Relaxed structures from a DFT study of interstitial H in amorphous InGaZnO4 (cooled at 3 K/ps)

They can include metastable forms and reference structures, such as a clean host or a free molecule. Learned potentials proposed many of the starting structures, and made any amorphous part.

A periodic cell (Ga24HIn24O96Zn24, charge -1), relaxed in HSE06:
169
Lattice="12.8775 0 0 0 12.8775 0 0 0 12.8775" pbc="T T T"
O 5.243 4.44 0.399
O 5.385 1.449 0.506
O 1.408 10.086 0.504
O 10.769 10.741 0.507
O 9.971 1.214 0.568
O 11.073 7.178 0.636
O 8.451 8.89 0.619
Zn 12.638 11.084 0.886
Zn 9.242 12.215 0.936
Zn 11.711 0.802 1.076
In 3.242 4.789 1.063
O 5.909 8.538 1.064
In 3.413 11.174 1.081
O 9.718 4.452 1.227
Ga 7.619 7.264 1.242
Zn 10.368 8.923 1.232
In 2.154 8.247 1.423
O 5.546 11.58 1.5
O 0.643 1.367 1.555
O 3.514 6.707 1.728
In 7.062 10.195 1.739
In 8.78 2.533 1.771
Ga 6.034 0.455 1.883
O 1.423 4.25 1.898
Ga 10.456 5.993 1.89
O 7.802 0.687 2.247
Zn 6.023 4.687 2.238
H 0.244 11.002 2.444
O 6.558 6.468 2.534
O 9.118 7.158 2.529
O 8.745 11.086 2.493
O 0.655 7.572 2.588
O 3.531 9.396 2.59
O 2.657 12.086 2.743
Ga 0.939 2.716 2.773
O 7.154 3.333 2.797
O 11.457 12.748 2.824
In 4.962 7.803 2.865
Zn 0.733 12.545 2.925
Zn 0.599 5.677 2.959
O 11.259 9.275 3
O 4.212 4.235 3.091
O 11.562 5.444 3.218
O 5.189 1.074 3.389
Ga 4.176 2.516 3.684
O 9.801 2.646 3.725
O 6.718 9.07 3.743
In 10.52 11.051 3.665
O 2.374 2.148 3.831
Ga 12.775 8.683 3.794
Zn 8.092 12.567 3.852
O 12.449 2.797 3.994
Zn 11.06 1.18 4.193
In 2.941 10.748 4.246
Ga 10.91 4.125 4.332
In 8.573 8.051 4.272
Zn 3.501 5.349 4.625
O 1.635 5.649 4.606
O 1.119 9.836 4.639
O 6.514 11.791 4.632
In 7.893 3.347 4.68
O 0.76 0.034 4.834
O 4.686 6.97 4.806
O 9.254 4.883 4.933
O 9.693 12.58 4.889
O 9.399 9.756 5.029
Ga 6.187 10.12 5.213
Ga 2.233 1.046 5.327
In 5.629 0.547 5.498
O 12.503 7.898 5.483
O 4.422 2.285 5.551
O 6.33 4.56 5.642
O 4.363 9.913 5.553
O 3.488 12.563 5.569
O 7.566 1.561 5.704
Ga 6.073 6.362 5.915
Ga 1.001 6.733 5.867
Zn 12.776 2.701 6.031
O 11.732 4.29 6.028
O 7.786 7.138 5.967
O 11.35 1.275 6.283
O 11.861 10.699 6.331
Zn 3.928 8.198 6.41
Ga 0.536 9.447 6.439
Ga 5.047 3.623 6.625
O 3.739 4.87 6.579
Zn 8.925 5.527 6.639
Ga 10.055 10.336 6.635
In 9.314 0.83 6.673
O 2.047 8.065 6.693
In 12.722 12.625 6.68
O 1.384 1.776 6.817
O 6.9 9.881 6.907
O 1.484 11.052 7.24
O 5.418 7.306 7.381
O 0.695 5.818 7.467
In 3.466 11.796 7.52
O 5.634 12.65 7.497
Ga 11.858 5.132 7.632
O 9.514 11.845 7.599
Zn 7.784 8.31 7.68
O 9.628 9.01 7.818
O 10.305 6.062 7.942
Zn 2.511 5.024 8.014
O 9.155 2.459 8.071
O 5.777 2.802 8.056
O 7.777 4.956 8.155
Ga 6.247 11.01 8.199
O 0.04 8.834 8.307
Ga 7.486 3.217 8.727
Zn 1.282 7.382 8.726
O 4.538 10.45 8.722
O 0.143 0.136 8.829
O 3.297 0.501 8.853
Zn 1.711 1.598 8.887
O 12.004 3.775 8.892
In 0.512 10.874 9.093
In 5.329 1.069 9.247
O 3.09 6.595 9.172
Ga 10.321 3.183 9.287
O 2.347 3.598 9.33
Ga 8.979 6.023 9.347
In 5.262 6.719 9.326
In 11.01 8.707 9.329
O 7.541 7.318 9.427
Ga 9.329 11.357 9.394
O 7.463 11.526 9.419
O 11.426 10.835 9.578
O 7.199 1.904 10.042
O 9.239 4.418 10.225
O 5.297 4.832 10.256
O 0.562 6.206 10.253
O 1.948 10.29 10.376
O 10.119 7.151 10.498
O 9.403 9.827 10.545
Zn 3.837 10.892 10.528
O 9.95 12.692 10.506
In 11.893 0.642 10.566
Ga 3.741 3.855 10.564
In 0.528 4.073 10.643
O 5.137 12.424 10.846
O 0.737 1.969 10.909
O 10.551 2.283 10.877
O 4.523 2.258 11.011
Zn 2.618 6.522 11.093
In 8.261 8.289 11.32
O 12.306 8.913 11.286
O 6.527 9.469 11.257
Zn 6.821 11.367 11.277
O 4.712 7.22 11.363
In 8.643 1.14 11.466
Zn 10.949 10.598 11.522
In 12.024 6.806 11.718
Ga 1.217 9.304 11.723
O 2.64 4.637 11.869
O 11.911 4.712 11.972
Zn 5.897 5.731 11.992
Ga 4.386 0.711 12.062
In 9.959 4.002 12.137
Ga 5.192 8.757 12.247
O 1.693 7.63 12.34
O 3.885 9.996 12.29
Zn 6.162 2.921 12.366
O 7.597 6.528 12.417
O 12.555 12.615 12.365
Zn 1.274 0.944 12.544
O 7.839 12.38 12.482
O 8.073 2.891 12.565
O 2.888 12.825 12.659

A periodic cell (Ga24HIn24O96Zn24, charge +1), relaxed in r2SCAN:
169
Lattice="12.8775 0 0 0 12.8775 0 0 0 12.8775" pbc="T T T"
O 5.399 1.457 0.413
O 5.329 4.372 0.365
O 10.703 10.688 0.448
O 11.164 7.22 0.637
O 8.411 8.929 0.62
O 9.961 1.069 0.713
O 1.255 10.126 0.715
Zn 9.296 12.037 0.797
Zn 11.755 0.608 0.931
In 3.306 4.74 1.021
O 5.916 8.494 1.092
In 3.345 11.136 1.083
O 9.796 4.541 1.239
Ga 7.638 7.255 1.224
Zn 10.308 8.877 1.15
Zn 12.434 10.735 1.335
In 2.205 8.196 1.43
O 0.615 1.348 1.477
O 5.49 11.511 1.462
O 3.579 6.665 1.702
Ga 5.875 0.381 1.785
In 8.989 2.636 1.756
In 7.052 10.177 1.815
O 1.456 4.234 1.856
Ga 10.566 6.054 1.907
Zn 6.085 4.636 2.195
O 7.568 0.905 2.418
O 9.225 7.266 2.481
O 8.708 11.235 2.508
O 6.67 6.417 2.579
O 0.729 7.504 2.622
O 3.552 9.366 2.619
O 11.87 12.25 2.568
Ga 0.915 2.709 2.696
H 7.187 1.785 2.78
O 7.231 3.285 2.822
O 11.547 9.444 2.758
O 2.566 12.009 2.756
In 4.998 7.743 2.887
Zn 0.677 5.619 2.966
Zn 0.849 12.717 2.957
O 4.258 4.226 3.073
O 5.091 1.031 3.323
O 11.631 5.479 3.253
Ga 4.124 2.506 3.653
In 10.507 10.978 3.694
O 2.332 2.101 3.776
O 9.845 2.653 3.753
Ga 12.83 8.631 3.79
O 6.711 9.046 3.76
Zn 8.117 12.637 3.925
O 12.445 2.771 3.963
Zn 11.211 1.205 4.246
Ga 10.936 4.159 4.336
In 8.498 7.89 4.279
In 2.952 10.692 4.276
Zn 3.528 5.329 4.62
O 1.654 5.561 4.644
O 1.073 9.886 4.609
O 6.519 11.771 4.576
In 7.94 3.38 4.744
O 9.879 12.688 4.72
O 4.687 6.952 4.83
O 0.631 0.182 4.867
O 9.268 4.972 4.896
O 9.438 9.637 4.962
Ga 6.199 10.114 5.229
Ga 2.198 1.1 5.367
In 5.568 0.5 5.46
O 4.393 2.267 5.524
O 12.492 7.875 5.461
O 3.416 12.559 5.536
O 7.602 1.46 5.561
O 6.333 4.512 5.637
O 4.374 9.934 5.623
Ga 1.003 6.705 5.855
O 11.722 4.299 6.032
Ga 6.027 6.304 5.988
O 7.741 7.103 6.015
Zn 12.793 2.745 6.106
O 11.795 10.661 6.238
O 11.33 1.333 6.376
Ga 0.51 9.443 6.429
Zn 3.926 8.197 6.452
Ga 5.043 3.576 6.63
O 3.817 4.912 6.6
Ga 10.01 10.246 6.617
In 9.305 0.852 6.692
Zn 8.915 5.524 6.651
O 2.036 8.073 6.651
In 12.628 12.576 6.692
O 1.46 1.941 6.832
O 6.943 9.913 6.907
O 1.441 11.039 7.209
O 5.434 7.358 7.404
O 0.692 5.828 7.473
In 3.447 11.751 7.499
O 9.443 11.808 7.505
O 5.604 12.631 7.469
Ga 11.848 5.153 7.645
Zn 7.711 8.299 7.694
O 9.581 8.968 7.833
O 10.283 6.065 7.945
O 5.807 2.748 8.042
Zn 2.529 5.059 7.993
O 9.038 2.464 8.129
O 7.703 5.027 8.143
Ga 6.233 11.006 8.211
O 0.036 8.859 8.303
Zn 1.288 7.414 8.716
O 4.528 10.415 8.737
O 0.16 0.17 8.759
O 3.258 0.473 8.819
Zn 1.728 1.645 8.865
Ga 7.415 3.325 8.852
O 11.959 3.78 8.894
In 0.525 10.905 9.114
In 5.275 1.058 9.242
O 3.102 6.636 9.166
Ga 10.263 3.207 9.291
O 2.335 3.648 9.303
Ga 8.958 6.09 9.346
In 5.267 6.736 9.351
In 10.995 8.758 9.354
Ga 9.302 11.386 9.358
O 7.431 11.579 9.435
O 7.509 7.368 9.462
O 11.394 10.908 9.472
O 9.131 4.447 10.193
O 5.34 4.802 10.238
O 0.596 6.251 10.231
O 7.074 2.075 10.262
In 11.861 0.738 10.434
O 9.886 12.814 10.37
Ga 3.729 3.89 10.54
O 10.108 7.184 10.515
O 1.924 10.415 10.478
Zn 3.839 10.862 10.547
In 0.531 4.103 10.628
O 9.426 9.917 10.577
O 0.748 1.988 10.847
O 4.382 2.231 10.942
O 10.531 2.367 10.925
O 5.092 12.408 10.856
Zn 2.608 6.593 11.099
In 8.251 8.37 11.311
O 12.312 9.025 11.279
O 6.468 9.521 11.294
Zn 6.807 11.416 11.306
O 4.71 7.186 11.409
In 8.676 1.189 11.522
Zn 11.107 10.768 11.476
In 12.114 6.887 11.714
O 2.649 4.693 11.85
Ga 1.187 9.438 11.834
Ga 4.301 0.729 12.03
O 11.917 4.788 11.951
Zn 5.946 5.707 11.989
In 9.934 4.182 12.098
Zn 6.245 2.873 12.171
O 12.459 12.562 12.151
O 1.628 7.701 12.348
Ga 5.163 8.74 12.287
O 3.748 9.885 12.329
Zn 1.212 0.857 12.423
O 7.649 6.526 12.399
O 7.792 12.442 12.543
O 8.167 2.945 12.647
O 2.846 12.805 12.699

A periodic cell (Ga24HIn24O96Zn24, charge +1), relaxed in HSE06:
169
Lattice="12.8775 0 0 0 12.8775 0 0 0 12.8775" pbc="T T T"
O 5.402 1.443 0.42
O 5.32 4.381 0.372
O 10.696 10.683 0.444
O 11.142 7.199 0.63
O 8.404 8.928 0.634
O 9.966 1.076 0.728
O 1.257 10.125 0.712
Zn 9.29 12.05 0.783
Zn 11.761 0.616 0.942
In 3.304 4.751 1.036
O 5.904 8.51 1.089
Zn 10.307 8.866 1.147
In 3.342 11.138 1.077
O 9.786 4.526 1.216
Ga 7.625 7.265 1.222
Zn 12.431 10.733 1.323
In 2.195 8.196 1.438
O 0.623 1.363 1.493
O 5.489 11.512 1.48
In 8.986 2.632 1.749
O 3.563 6.666 1.719
Ga 5.861 0.38 1.803
In 7.044 10.177 1.804
O 1.469 4.242 1.883
Ga 10.54 6.039 1.902
Zn 6.078 4.633 2.206
O 7.556 0.908 2.421
O 9.205 7.247 2.498
O 8.69 11.241 2.492
O 6.642 6.426 2.551
O 0.715 7.524 2.623
O 3.544 9.359 2.608
O 11.882 12.242 2.559
Ga 0.924 2.717 2.711
H 7.186 1.785 2.776
O 7.244 3.288 2.821
O 11.542 9.451 2.763
O 2.565 11.986 2.754
In 4.989 7.746 2.875
Zn 0.662 5.637 2.976
Zn 0.859 12.733 2.962
O 4.254 4.214 3.081
O 11.612 5.453 3.235
O 5.089 1.034 3.336
In 10.487 10.992 3.645
Ga 4.122 2.503 3.672
O 9.851 2.646 3.731
O 2.335 2.096 3.796
Ga 12.828 8.648 3.799
O 6.724 9.061 3.752
Zn 8.11 12.639 3.924
O 12.451 2.762 3.968
Zn 11.198 1.203 4.245
Ga 10.938 4.145 4.339
In 8.508 7.942 4.275
In 2.952 10.681 4.267
Zn 3.523 5.335 4.625
O 1.654 5.6 4.645
O 1.082 9.887 4.62
O 6.523 11.782 4.606
In 7.942 3.365 4.737
O 9.877 12.671 4.71
O 4.702 6.95 4.816
O 0.636 0.168 4.876
O 9.275 4.918 4.925
O 9.472 9.657 4.953
Ga 6.19 10.117 5.221
Ga 2.195 1.084 5.373
In 5.572 0.504 5.472
O 4.421 2.268 5.529
O 12.498 7.891 5.464
O 7.618 1.463 5.571
O 6.351 4.519 5.647
O 4.374 9.912 5.577
O 3.42 12.555 5.551
Ga 1.001 6.722 5.867
O 11.741 4.299 6.026
Ga 6.043 6.314 5.967
O 7.754 7.113 5.989
Zn 12.788 2.727 6.093
O 11.825 10.671 6.289
O 11.327 1.311 6.364
Zn 3.931 8.193 6.44
Ga 0.525 9.45 6.441
Ga 5.055 3.586 6.629
O 3.804 4.889 6.595
Ga 10.039 10.263 6.61
In 9.313 0.842 6.688
Zn 8.918 5.534 6.653
O 2.038 8.082 6.657
In 12.643 12.583 6.702
O 1.446 1.909 6.838
O 6.91 9.905 6.906
O 1.451 11.046 7.235
O 5.428 7.326 7.4
O 0.687 5.836 7.477
In 3.432 11.792 7.518
O 9.452 11.812 7.503
O 5.599 12.651 7.477
Ga 11.849 5.15 7.635
Zn 7.728 8.308 7.687
O 9.594 8.98 7.81
O 10.291 6.065 7.943
O 5.813 2.754 8.039
Zn 2.533 5.062 8.002
O 9.062 2.445 8.128
O 7.735 5.002 8.157
Ga 6.219 11.02 8.198
O 0.035 8.855 8.313
Zn 1.276 7.404 8.73
O 4.511 10.448 8.724
O 0.14 0.151 8.771
O 3.264 0.504 8.828
Ga 7.436 3.294 8.825
Zn 1.714 1.648 8.881
O 11.961 3.787 8.89
In 0.51 10.891 9.113
In 5.274 1.079 9.244
O 3.095 6.639 9.172
Ga 10.274 3.203 9.288
O 2.333 3.661 9.326
Ga 8.966 6.076 9.346
In 5.253 6.733 9.347
In 10.987 8.752 9.334
O 7.522 7.359 9.448
Ga 9.303 11.38 9.353
O 7.435 11.562 9.412
O 11.391 10.883 9.485
O 7.09 2.06 10.234
O 9.173 4.447 10.203
O 5.316 4.823 10.244
O 0.593 6.246 10.262
O 9.893 12.794 10.378
In 11.862 0.718 10.451
O 10.119 7.187 10.499
O 1.895 10.428 10.489
Zn 3.819 10.879 10.539
Ga 3.726 3.895 10.559
In 0.523 4.103 10.622
O 9.412 9.893 10.556
O 0.738 1.993 10.84
O 5.09 12.425 10.84
O 10.532 2.342 10.909
O 4.405 2.244 10.956
Zn 2.604 6.584 11.108
In 8.236 8.363 11.3
O 12.308 8.998 11.289
O 6.482 9.525 11.304
Zn 6.801 11.423 11.279
O 4.72 7.213 11.39
In 8.669 1.179 11.494
Zn 11.075 10.717 11.471
In 12.063 6.869 11.695
Ga 1.176 9.432 11.837
O 2.66 4.694 11.874
O 11.914 4.773 11.939
Ga 4.312 0.732 12.027
Zn 5.923 5.725 11.993
In 9.954 4.132 12.095
Zn 6.244 2.872 12.2
O 12.468 12.584 12.169
Ga 5.165 8.758 12.28
O 3.775 9.925 12.319
Zn 1.217 0.865 12.431
O 7.627 6.556 12.395
O 1.675 7.726 12.354
O 7.802 12.444 12.511
O 8.174 2.919 12.633
O 2.86 12.822 12.708

A periodic cell (Ga24HIn24O96Zn24, charge +1), relaxed in r2SCAN:
169
Lattice="12.8775 0 0 0 12.8775 0 0 0 12.8775" pbc="T T T"
O 5.457 1.513 0.448
O 5.304 4.405 0.353
O 10.672 10.77 0.457
O 11.148 7.241 0.645
O 8.384 8.944 0.564
O 10.113 1.138 0.708
O 1.255 10.14 0.723
Zn 11.854 0.504 0.946
Zn 9.203 12.223 0.95
In 3.287 4.752 1.037
O 5.9 8.516 1.083
Zn 10.265 8.92 1.124
In 3.378 11.195 1.128
Ga 7.629 7.283 1.201
O 9.755 4.504 1.27
Zn 12.407 10.711 1.286
O 0.812 1.356 1.428
In 2.234 8.23 1.413
O 5.504 11.62 1.491
O 3.585 6.685 1.707
Ga 6.07 0.502 1.833
H 1.426 0.66 1.752
In 8.867 2.537 1.787
In 7.014 10.21 1.79
O 1.44 4.219 1.883
Ga 10.523 6.04 1.881
O 7.837 0.69 2.218
Zn 6.088 4.675 2.171
O 9.216 7.296 2.445
O 8.72 11.093 2.515
O 6.683 6.452 2.582
O 0.794 7.521 2.647
O 3.59 9.407 2.617
O 11.899 12.224 2.62
O 11.548 9.45 2.736
Ga 0.968 2.705 2.784
O 7.168 3.298 2.775
O 2.41 12.016 2.768
In 5.011 7.752 2.895
Zn 0.642 5.627 2.959
O 4.246 4.231 3.07
O 11.6 5.499 3.245
O 5.16 1.027 3.35
Zn 0.654 11.896 3.571
Ga 4.189 2.505 3.653
In 10.437 10.928 3.689
O 2.387 2.082 3.789
O 9.824 2.663 3.785
Ga 12.841 8.659 3.751
O 6.702 9.043 3.759
O 12.435 2.74 3.942
Zn 8.122 12.707 3.894
Zn 11.176 1.212 4.232
Ga 10.88 4.182 4.322
In 8.461 7.823 4.257
In 3.101 10.721 4.258
O 1.048 10.061 4.487
Zn 3.507 5.328 4.605
O 1.629 5.553 4.64
O 6.573 11.78 4.611
In 7.886 3.374 4.665
O 9.889 12.667 4.72
O 4.668 6.954 4.827
O 9.214 5.002 4.873
O 0.605 0.23 5.027
O 9.427 9.568 4.974
Ga 6.27 10.114 5.238
Ga 2.219 1.134 5.402
O 12.532 7.952 5.431
In 5.597 0.507 5.472
O 4.392 2.26 5.535
O 3.418 12.561 5.533
O 7.598 1.469 5.562
O 4.433 9.948 5.639
O 6.323 4.51 5.652
Ga 1.013 6.736 5.83
O 11.712 4.318 5.995
Ga 5.996 6.298 5.994
O 7.708 7.099 6.023
Zn 12.776 2.749 6.085
O 11.792 10.655 6.221
O 11.292 1.371 6.399
Zn 3.935 8.213 6.447
Ga 0.52 9.478 6.421
O 2.04 8.148 6.54
Ga 5.023 3.581 6.633
O 3.808 4.929 6.591
Ga 10.001 10.221 6.602
In 9.277 0.87 6.691
Zn 8.864 5.488 6.65
O 1.506 2.074 6.824
In 12.509 12.58 6.769
O 6.962 9.912 6.933
O 1.438 11.028 7.21
O 5.412 7.362 7.407
O 0.674 5.879 7.453
In 3.435 11.762 7.504
O 9.48 11.809 7.482
O 5.579 12.634 7.48
Ga 11.833 5.17 7.609
Zn 7.724 8.286 7.696
O 9.589 8.968 7.841
O 10.252 6.049 7.928
O 5.777 2.751 8.048
Zn 2.517 5.079 7.979
O 9.024 2.474 8.14
O 7.69 5.02 8.173
Ga 6.212 11.006 8.213
O 0.041 8.865 8.297
Zn 1.251 7.417 8.74
O 4.508 10.424 8.749
O 0.163 0.167 8.757
O 3.226 0.485 8.817
Zn 1.723 1.698 8.819
Ga 7.393 3.313 8.843
O 11.956 3.81 8.871
O 3.067 6.674 9.149
In 0.537 10.899 9.123
In 5.24 1.069 9.256
Ga 10.258 3.241 9.282
O 2.332 3.691 9.308
Ga 9.285 11.382 9.325
Ga 8.955 6.081 9.361
In 5.242 6.756 9.353
In 11 8.768 9.359
O 7.424 11.596 9.41
O 7.504 7.365 9.458
O 11.408 10.913 9.491
O 9.163 4.462 10.233
O 5.308 4.824 10.237
O 0.567 6.27 10.243
O 7.045 2.084 10.255
O 9.876 12.828 10.296
In 11.832 0.729 10.407
O 10.107 7.198 10.508
O 9.406 9.924 10.548
O 1.919 10.455 10.515
Ga 3.716 3.897 10.562
In 0.517 4.127 10.607
Zn 3.845 10.874 10.569
O 0.736 2.001 10.749
O 10.541 2.361 10.892
O 5.093 12.421 10.872
O 4.347 2.228 10.96
Zn 2.594 6.603 11.096
In 8.226 8.378 11.29
O 12.292 9.031 11.295
O 6.434 9.526 11.25
Zn 6.818 11.41 11.287
O 4.676 7.214 11.4
In 8.669 1.188 11.46
Zn 11.034 10.76 11.485
In 12.064 6.882 11.716
Ga 1.165 9.451 11.844
O 2.627 4.709 11.863
O 11.925 4.776 11.967
Zn 5.917 5.734 11.977
Ga 4.381 0.747 12.089
Zn 1.306 0.789 12.146
In 9.961 4.101 12.147
O 12.531 12.583 12.117
Zn 6.267 2.918 12.19
O 1.642 7.725 12.346
Ga 5.148 8.762 12.28
O 7.613 6.545 12.384
O 3.755 9.931 12.369
O 7.843 12.437 12.466
O 8.18 2.903 12.625
O 2.888 12.872 12.759

A periodic cell (Ga24HIn24O96Zn24, charge +1), relaxed in HSE06:
169
Lattice="12.8775 0 0 0 12.8775 0 0 0 12.8775" pbc="T T T"
O 5.297 4.418 0.366
O 5.448 1.496 0.46
O 10.668 10.755 0.452
O 11.122 7.213 0.637
O 8.377 8.937 0.573
O 10.123 1.147 0.743
O 1.256 10.134 0.72
Zn 9.195 12.242 0.929
Zn 11.865 0.524 0.961
In 3.285 4.764 1.053
O 5.887 8.533 1.079
Zn 10.264 8.903 1.119
In 3.375 11.201 1.121
O 9.739 4.489 1.243
Ga 7.616 7.288 1.199
Zn 12.405 10.707 1.271
O 0.827 1.372 1.444
In 2.224 8.229 1.425
O 5.502 11.615 1.51
O 3.569 6.685 1.73
Ga 6.059 0.495 1.848
H 1.439 0.678 1.758
In 8.862 2.53 1.782
In 7.009 10.208 1.775
O 1.452 4.227 1.908
Ga 10.494 6.019 1.877
O 7.822 0.697 2.22
Zn 6.079 4.675 2.19
O 9.194 7.274 2.462
O 8.704 11.102 2.493
O 6.653 6.465 2.557
O 0.775 7.538 2.643
O 3.581 9.402 2.607
O 11.918 12.208 2.608
O 11.543 9.453 2.74
Ga 0.979 2.713 2.799
O 7.19 3.314 2.778
O 2.421 12.004 2.768
In 5.003 7.76 2.885
Zn 0.625 5.643 2.967
O 4.241 4.219 3.078
O 11.58 5.47 3.226
O 5.166 1.033 3.364
In 10.425 10.944 3.638
Zn 0.663 11.899 3.581
Ga 4.187 2.5 3.669
O 2.389 2.08 3.81
O 9.83 2.655 3.768
Ga 12.839 8.675 3.758
O 6.711 9.06 3.751
O 12.444 2.729 3.947
Zn 8.118 12.706 3.889
Zn 11.163 1.212 4.234
In 3.101 10.714 4.249
Ga 10.88 4.167 4.327
In 8.471 7.887 4.253
O 1.057 10.066 4.493
Zn 3.501 5.335 4.609
O 1.626 5.593 4.639
O 6.578 11.793 4.637
In 7.891 3.36 4.663
O 9.889 12.65 4.706
O 4.682 6.954 4.814
O 9.221 4.945 4.905
O 0.613 0.218 5.042
O 9.463 9.594 4.961
Ga 6.26 10.123 5.229
Ga 2.218 1.121 5.41
O 12.54 7.971 5.435
In 5.606 0.515 5.485
O 4.415 2.26 5.539
O 3.42 12.556 5.547
O 7.613 1.474 5.576
O 4.432 9.929 5.595
O 6.335 4.518 5.659
Ga 1.011 6.752 5.844
O 11.73 4.316 5.991
Ga 6.016 6.309 5.97
O 7.723 7.112 5.995
Zn 12.774 2.732 6.073
O 11.823 10.667 6.266
O 11.29 1.349 6.387
Zn 3.942 8.209 6.433
Ga 0.536 9.484 6.433
O 2.043 8.157 6.542
Ga 5.03 3.593 6.628
O 3.789 4.907 6.584
Ga 10.031 10.242 6.592
In 9.286 0.861 6.688
Zn 8.871 5.502 6.653
O 1.495 2.048 6.831
In 12.526 12.588 6.782
O 6.929 9.904 6.929
O 1.45 11.029 7.24
O 5.407 7.33 7.401
O 0.669 5.887 7.458
In 3.422 11.798 7.52
O 9.487 11.814 7.479
O 5.575 12.653 7.485
Ga 11.833 5.166 7.601
Zn 7.741 8.296 7.688
O 9.602 8.983 7.817
O 10.262 6.052 7.929
O 5.776 2.761 8.042
Zn 2.521 5.081 7.991
O 9.049 2.459 8.135
O 7.721 4.997 8.183
Ga 6.201 11.02 8.199
O 0.04 8.858 8.306
O 4.495 10.457 8.736
O 0.14 0.144 8.773
O 3.235 0.511 8.826
Zn 1.714 1.703 8.831
Ga 7.411 3.285 8.808
Zn 1.235 7.402 8.762
O 11.956 3.815 8.868
In 0.522 10.881 9.125
O 3.059 6.675 9.157
In 5.24 1.09 9.255
Ga 10.266 3.24 9.281
O 2.33 3.703 9.333
In 5.228 6.753 9.345
In 10.992 8.758 9.338
Ga 9.289 11.372 9.318
Ga 8.961 6.067 9.361
O 7.516 7.357 9.444
O 7.43 11.581 9.389
O 11.404 10.883 9.504
O 7.062 2.058 10.208
O 9.199 4.462 10.243
O 5.287 4.847 10.242
O 0.565 6.262 10.279
O 9.885 12.803 10.308
In 11.831 0.71 10.428
O 10.115 7.2 10.491
O 9.39 9.896 10.526
O 1.893 10.461 10.523
Ga 3.715 3.903 10.582
In 0.507 4.125 10.602
Zn 3.824 10.893 10.559
O 0.726 2.006 10.742
O 10.533 2.333 10.876
O 5.09 12.44 10.857
O 4.378 2.246 10.975
Zn 2.596 6.594 11.109
In 8.209 8.369 11.282
O 12.29 8.998 11.305
O 6.447 9.532 11.261
Zn 6.811 11.418 11.26
In 8.645 1.176 11.411
O 4.688 7.241 11.38
Zn 10.999 10.708 11.481
In 12.011 6.858 11.698
Ga 1.156 9.441 11.847
O 2.643 4.71 11.888
O 11.916 4.755 11.953
Zn 5.895 5.75 11.981
Ga 4.387 0.75 12.083
In 9.974 4.049 12.144
O 12.539 12.609 12.139
Zn 1.307 0.803 12.153
Zn 6.261 2.919 12.247
Ga 5.146 8.781 12.273
O 7.593 6.567 12.38
O 1.699 7.751 12.352
O 3.781 9.975 12.358
O 7.847 12.442 12.439
O 8.181 2.868 12.607
O 2.896 0.008 12.76
